Relaxed surfaces of Ca8As2S5 (C2/m)

Miller indices refer to the conventional cell with roughly a = 13.6 Å, b = 4.1 Å, c = 27.1 Å, beta = 94.1°. A slab's termination, or an adsorbate's site, needn't be the most stable one. Unless it was free, the lattice is the bulk crystal's, which may come from another functional.

A (104) slab (16 As, 64 Ca and 40 S atoms), relaxed in r2SCAN with the first 54 atoms held:
120
Lattice="4.0897 0 0 0 63.2487 0 0 0 25.7522" pbc="T T F"
Ca 2.045 9.277 10.647
Ca 2.045 13.361 10.601
Ca 2.045 17.393 10.645
Ca 0 60.562 10.602
S 0 15.37 10.65
S 0 19.43 10.667
Ca 2.045 21.457 10.694
S 0 23.484 10.707
Ca 2.045 25.514 10.728
S 0 27.543 10.75
Ca 2.045 57.138 10.728
Ca 2.045 29.57 10.763
S 0 31.597 10.79
Ca 2.045 33.634 10.812
S 0 35.657 10.806
Ca 2.045 41.75 10.81
Ca 2.045 37.666 10.856
S 0 39.711 10.894
S 0 43.774 10.91
Ca 0 53.714 10.854
As 0 3.173 10.995
Ca 2.045 45.811 11.045
Ca 2.045 49.775 11.017
As 2.045 62.102 11.918
As 0 58.284 12.44
Ca 0 7.363 13.341
Ca 0 11.327 13.312
S 2.045 13.364 13.448
As 2.045 53.965 13.363
Ca 2.045 3.424 13.504
Ca 0 15.388 13.548
S 2.045 17.427 13.464
Ca 0 19.472 13.502
Ca 0 23.504 13.546
Ca 0 0 13.63
S 2.045 21.481 13.552
S 2.045 25.541 13.568
Ca 0 27.568 13.595
S 2.045 29.595 13.608
Ca 0 31.624 13.63
S 2.045 33.654 13.651
Ca 0 35.681 13.664
S 2.045 37.708 13.691
Ca 0 39.745 13.713
S 2.045 41.768 13.708
Ca 0 47.861 13.711
Ca 0 43.777 13.757
S 2.045 45.822 13.795
S 2.045 49.885 13.811
Ca 2.045 59.825 13.755
As 2.045 9.284 13.896
Ca 0 51.922 13.947
Ca 0 55.886 13.918
As 0 4.964 14.819
Ca 0 58.465 7.487
Ca 0 62.411 7.481
S 2.045 1.161 7.591
S 2.045 5.229 7.669
Ca 2.045 54.506 7.709
Ca 0 7.326 7.789
S 2.045 9.255 7.774
Ca 0 11.367 7.832
S 2.045 13.32 7.752
S 2.045 17.4 7.779
S 2.045 21.471 7.828
As 2.045 41.725 7.83
Ca 0 3.234 7.868
Ca 0 15.432 7.889
Ca 0 19.475 7.915
Ca 0 23.516 7.947
S 2.045 25.526 7.871
S 2.045 29.571 7.912
Ca 0 50.821 7.935
Ca 0 27.561 7.986
Ca 0 31.601 8.024
S 2.045 33.597 7.957
Ca 0 35.622 8.046
S 2.045 37.59 8.01
Ca 0 39.596 8.05
Ca 2.045 47.571 8.027
Ca 0 43.55 8.054
As 2.045 60.339 8.176
As 0 56.003 8.952
As 2.045 52.169 9.423
As 0 47.912 10.321
Ca 2.045 1.25 10.39
Ca 2.045 5.234 10.414
S 0 7.243 10.607
S 0 11.246 10.574
As 2.045 1.183 15.545
As 2.045 10.528 16.003
Ca 2.045 13.506 16.21
As 0 60.031 16.195
Ca 2.045 17.533 16.312
S 0 19.547 16.349
Ca 2.045 21.51 16.312
Ca 2.045 25.532 16.334
Ca 2.045 6.286 16.437
S 0 23.543 16.401
S 0 27.569 16.446
Ca 2.045 29.571 16.372
Ca 2.045 33.616 16.411
Ca 2.045 37.656 16.443
S 0 31.614 16.486
S 0 35.668 16.53
Ca 2.045 41.698 16.472
Ca 2.045 45.758 16.548
Ca 2.045 53.902 16.499
As 0 15.391 16.552
S 0 39.738 16.578
S 0 43.811 16.612
S 0 47.866 16.593
Ca 2.045 49.806 16.592
Ca 0 2.88 16.674
S 0 51.915 16.696
S 0 55.962 16.727
Ca 2.045 57.963 16.85
Ca 2.045 61.908 16.831
Ca 0 9.243 17.593
As 0 6.573 18.484
